Relaxed structures from a DFT study of BF3 adsorbed on bare Rh(111)

They can include metastable forms and reference structures, such as a clean host or a free molecule. Learned potentials proposed many of the starting structures, and made any amorphous part.

A slab (BF3Rh64), relaxed in r2SCAN+rVV10 with the first 32 atoms held:
68
Lattice="10.7142 0 0 -5.3571 9.2788 0 0 0 23" pbc="T T F"
Rh 0 1.546 5
Rh 2.679 1.546 5
Rh 5.357 1.546 5
Rh 8.036 1.546 5
Rh -1.339 3.866 5
Rh 1.339 3.866 5
Rh 4.018 3.866 5
Rh 6.696 3.866 5
Rh -2.679 6.186 5
Rh 0 6.186 5
Rh 2.679 6.186 5
Rh 5.357 6.186 5
Rh -4.018 8.506 5
Rh -1.339 8.506 5
Rh 1.339 8.506 5
Rh 4.018 8.506 5
Rh 1.339 0.773 7.187
Rh 4.018 0.773 7.187
Rh 6.696 0.773 7.187
Rh 9.375 0.773 7.187
Rh 0 3.093 7.187
Rh 2.679 3.093 7.187
Rh 5.357 3.093 7.187
Rh 8.036 3.093 7.187
Rh -1.339 5.413 7.187
Rh 1.339 5.413 7.187
Rh 4.018 5.413 7.187
Rh 6.696 5.413 7.187
Rh -2.679 7.732 7.187
Rh 0 7.732 7.187
Rh 2.679 7.732 7.187
Rh 5.357 7.732 7.187
Rh 2.674 0.003 9.336
Rh 5.352 0.002 9.337
Rh 8.031 0.003 9.337
Rh 10.709 0.003 9.336
Rh 1.334 2.322 9.336
Rh 4.013 2.322 9.337
Rh 6.692 2.322 9.337
Rh 9.37 2.322 9.336
Rh -0.005 4.642 9.343
Rh 2.674 4.643 9.336
Rh 5.352 4.642 9.337
Rh 8.031 4.642 9.336
Rh -1.344 6.962 9.336
Rh 1.335 6.962 9.337
Rh 4.013 6.962 9.337
Rh 6.692 6.962 9.337
Rh -0.007 1.548 11.49
Rh 2.671 1.55 11.491
Rh 5.349 1.551 11.491
Rh 8.027 1.55 11.491
Rh -1.351 3.868 11.495
Rh 1.336 3.868 11.495
Rh 4.011 3.87 11.491
Rh 6.688 3.87 11.49
Rh -2.688 6.191 11.49
Rh -0.008 6.195 11.496
Rh 2.673 6.191 11.49
Rh 5.349 6.19 11.491
Rh -4.026 8.51 11.491
Rh -1.347 8.511 11.491
Rh 1.332 8.511 11.491
Rh 4.01 8.51 11.491
F -1.151 3.988 14.512
F 1.129 3.988 14.512
B -0.011 4.646 14.469
F -0.011 5.962 14.511

A slab (BF3Rh64), relaxed in r2SCAN+rVV10 with the first 32 atoms held:
68
Lattice="10.7142 0 0 -5.3571 9.2788 0 0 0 23" pbc="T T F"
Rh 0 1.546 5
Rh 2.679 1.546 5
Rh 5.357 1.546 5
Rh 8.036 1.546 5
Rh -1.339 3.866 5
Rh 1.339 3.866 5
Rh 4.018 3.866 5
Rh 6.696 3.866 5
Rh -2.679 6.186 5
Rh 0 6.186 5
Rh 2.679 6.186 5
Rh 5.357 6.186 5
Rh -4.018 8.506 5
Rh -1.339 8.506 5
Rh 1.339 8.506 5
Rh 4.018 8.506 5
Rh 1.339 0.773 7.187
Rh 4.018 0.773 7.187
Rh 6.696 0.773 7.187
Rh 9.375 0.773 7.187
Rh 0 3.093 7.187
Rh 2.679 3.093 7.187
Rh 5.357 3.093 7.187
Rh 8.036 3.093 7.187
Rh -1.339 5.413 7.187
Rh 1.339 5.413 7.187
Rh 4.018 5.413 7.187
Rh 6.696 5.413 7.187
Rh -2.679 7.732 7.187
Rh 0 7.732 7.187
Rh 2.679 7.732 7.187
Rh 5.357 7.732 7.187
Rh 2.673 0.003 9.335
Rh 5.352 0.002 9.341
Rh 8.032 0.003 9.335
Rh 10.709 0.003 9.337
Rh 1.335 2.322 9.336
Rh 4.013 2.322 9.337
Rh 6.692 2.322 9.337
Rh 9.37 2.322 9.336
Rh -0.005 4.641 9.335
Rh 2.673 4.642 9.337
Rh 5.352 4.642 9.337
Rh 8.031 4.642 9.337
Rh -1.343 6.962 9.341
Rh 1.334 6.962 9.34
Rh 4.013 6.962 9.337
Rh 6.692 6.962 9.337
Rh -0.007 1.551 11.491
Rh 2.671 1.552 11.49
Rh 5.35 1.554 11.491
Rh 8.029 1.552 11.49
Rh -1.347 3.87 11.49
Rh 1.332 3.87 11.49
Rh 4.011 3.87 11.491
Rh 6.689 3.871 11.491
Rh -2.689 6.188 11.491
Rh -0.007 6.186 11.494
Rh 2.674 6.189 11.491
Rh 5.35 6.19 11.491
Rh -4.026 8.509 11.49
Rh -1.351 8.512 11.495
Rh 1.336 8.512 11.494
Rh 4.011 8.51 11.49
F -0.014 6.426 14.503
B -0.014 7.742 14.461
F -1.153 8.401 14.505
F 1.127 8.399 14.504

A slab (BF3Rh64), relaxed in r2SCAN+rVV10 with the first 32 atoms held:
68
Lattice="10.7142 0 0 -5.3571 9.2788 0 0 0 23" pbc="T T F"
Rh 0 1.546 5
Rh 2.679 1.546 5
Rh 5.357 1.546 5
Rh 8.036 1.546 5
Rh -1.339 3.866 5
Rh 1.339 3.866 5
Rh 4.018 3.866 5
Rh 6.696 3.866 5
Rh -2.679 6.186 5
Rh 0 6.186 5
Rh 2.679 6.186 5
Rh 5.357 6.186 5
Rh -4.018 8.506 5
Rh -1.339 8.506 5
Rh 1.339 8.506 5
Rh 4.018 8.506 5
Rh 1.339 0.773 7.187
Rh 4.018 0.773 7.187
Rh 6.696 0.773 7.187
Rh 9.375 0.773 7.187
Rh 0 3.093 7.187
Rh 2.679 3.093 7.187
Rh 5.357 3.093 7.187
Rh 8.036 3.093 7.187
Rh -1.339 5.413 7.187
Rh 1.339 5.413 7.187
Rh 4.018 5.413 7.187
Rh 6.696 5.413 7.187
Rh -2.679 7.732 7.187
Rh 0 7.732 7.187
Rh 2.679 7.732 7.187
Rh 5.357 7.732 7.187
Rh 2.674 0.003 9.336
Rh 5.352 0.002 9.337
Rh 8.031 0.003 9.337
Rh 10.709 0.003 9.337
Rh 1.334 2.322 9.336
Rh 4.013 2.323 9.337
Rh 6.692 2.322 9.337
Rh 9.37 2.322 9.336
Rh -0.005 4.642 9.343
Rh 2.674 4.643 9.336
Rh 5.352 4.642 9.337
Rh 8.031 4.642 9.336
Rh -1.344 6.962 9.336
Rh 1.335 6.962 9.337
Rh 4.013 6.962 9.337
Rh 6.692 6.962 9.337
Rh -0.007 1.548 11.489
Rh 2.672 1.55 11.491
Rh 5.35 1.551 11.491
Rh 8.028 1.55 11.49
Rh -1.351 3.868 11.495
Rh 1.336 3.868 11.495
Rh 4.011 3.87 11.491
Rh 6.688 3.87 11.49
Rh -2.688 6.191 11.49
Rh -0.008 6.195 11.495
Rh 2.673 6.191 11.49
Rh 5.349 6.19 11.491
Rh -4.025 8.51 11.491
Rh -1.347 8.511 11.49
Rh 1.332 8.511 11.491
Rh 4.011 8.51 11.491
F -1.147 3.985 14.511
F 1.133 3.985 14.51
B -0.007 4.643 14.468
F -0.007 5.959 14.51

A slab (BF3Rh64), relaxed in rev-vdW-DF2 with the first 32 atoms held:
68
Lattice="10.7806 0 0 -5.3903 9.3363 0 0 0 23.1426" pbc="T T F"
Rh 0 1.556 5.031
Rh 2.696 1.556 5.031
Rh 5.39 1.556 5.031
Rh 8.086 1.556 5.031
Rh -1.347 3.89 5.031
Rh 1.347 3.89 5.031
Rh 4.043 3.89 5.031
Rh 6.737 3.89 5.031
Rh -2.696 6.224 5.031
Rh 0 6.224 5.031
Rh 2.696 6.224 5.031
Rh 5.39 6.224 5.031
Rh -4.043 8.559 5.031
Rh -1.347 8.559 5.031
Rh 1.347 8.559 5.031
Rh 4.043 8.559 5.031
Rh 1.347 0.778 7.232
Rh 4.043 0.778 7.232
Rh 6.737 0.778 7.232
Rh 9.433 0.778 7.232
Rh 0 3.112 7.232
Rh 2.696 3.112 7.232
Rh 5.39 3.112 7.232
Rh 8.086 3.112 7.232
Rh -1.347 5.447 7.232
Rh 1.347 5.447 7.232
Rh 4.043 5.447 7.232
Rh 6.738 5.447 7.232
Rh -2.696 7.78 7.232
Rh 0 7.78 7.232
Rh 2.696 7.78 7.232
Rh 5.39 7.78 7.232
Rh 2.689 0.004 9.396
Rh 5.385 0.003 9.399
Rh 8.081 0.004 9.396
Rh 10.775 0.003 9.398
Rh 1.342 2.337 9.397
Rh 4.037 2.337 9.397
Rh 6.732 2.337 9.397
Rh 9.427 2.337 9.398
Rh -0.006 4.67 9.396
Rh 2.689 4.672 9.398
Rh 5.384 4.671 9.397
Rh 8.08 4.672 9.397
Rh -1.353 7.006 9.399
Rh 1.341 7.006 9.399
Rh 4.037 7.006 9.398
Rh 6.732 7.006 9.398
Rh -0.008 1.561 11.563
Rh 2.688 1.561 11.563
Rh 5.383 1.562 11.564
Rh 8.078 1.561 11.563
Rh -1.356 3.894 11.563
Rh 1.34 3.895 11.563
Rh 4.035 3.895 11.563
Rh 6.73 3.895 11.563
Rh -2.704 6.228 11.564
Rh -0.008 6.227 11.563
Rh 2.688 6.228 11.564
Rh 5.383 6.229 11.563
Rh -4.051 8.562 11.563
Rh -1.357 8.564 11.564
Rh 1.342 8.563 11.563
Rh 4.035 8.563 11.563
F -0.004 6.458 14.836
B -0.005 7.782 14.812
F -1.152 8.444 14.839
F 1.142 8.445 14.836

A slab (BF3Rh64), relaxed in vdW-DF2 with the first 32 atoms held:
68
Lattice="11.1738 0 0 -5.5869 9.6768 0 0 0 23.9867" pbc="T T F"
Rh 0 1.612 5.214
Rh 2.794 1.612 5.214
Rh 5.587 1.612 5.214
Rh 8.381 1.612 5.214
Rh -1.396 4.032 5.214
Rh 1.396 4.032 5.214
Rh 4.19 4.032 5.214
Rh 6.983 4.032 5.214
Rh -2.794 6.451 5.214
Rh 0 6.451 5.214
Rh 2.794 6.451 5.214
Rh 5.587 6.451 5.214
Rh -4.19 8.871 5.214
Rh -1.396 8.871 5.214
Rh 1.396 8.871 5.214
Rh 4.19 8.871 5.214
Rh 1.396 0.806 7.495
Rh 4.19 0.806 7.495
Rh 6.983 0.806 7.495
Rh 9.777 0.806 7.495
Rh 0 3.226 7.495
Rh 2.794 3.226 7.495
Rh 5.587 3.226 7.495
Rh 8.381 3.226 7.495
Rh -1.396 5.645 7.495
Rh 1.396 5.645 7.495
Rh 4.19 5.645 7.495
Rh 6.983 5.645 7.495
Rh -2.794 8.064 7.495
Rh 0 8.064 7.495
Rh 2.794 8.064 7.495
Rh 5.587 8.064 7.495
Rh 2.787 0.004 9.734
Rh 5.581 0.003 9.737
Rh 8.376 0.004 9.734
Rh 11.168 0.003 9.736
Rh 1.391 2.422 9.736
Rh 4.185 2.422 9.736
Rh 6.978 2.422 9.736
Rh 9.772 2.422 9.736
Rh -0.006 4.84 9.734
Rh 2.788 4.842 9.736
Rh 5.581 4.842 9.736
Rh 8.375 4.842 9.736
Rh -1.402 7.261 9.737
Rh 1.391 7.261 9.737
Rh 4.185 7.261 9.736
Rh 6.978 7.261 9.736
Rh -0.008 1.617 11.984
Rh 2.786 1.617 11.983
Rh 5.579 1.618 11.984
Rh 8.372 1.617 11.983
Rh -1.405 4.037 11.983
Rh 1.389 4.037 11.983
Rh 4.182 4.037 11.983
Rh 6.975 4.037 11.983
Rh -2.802 6.455 11.984
Rh -0.008 6.454 11.983
Rh 2.786 6.455 11.984
Rh 5.579 6.456 11.984
Rh -4.198 8.875 11.983
Rh -1.406 8.876 11.983
Rh 1.39 8.876 11.982
Rh 4.182 8.875 11.983
F 0 6.744 15.435
B 0.004 8.075 15.421
F -1.146 8.744 15.436
F 1.159 8.736 15.432
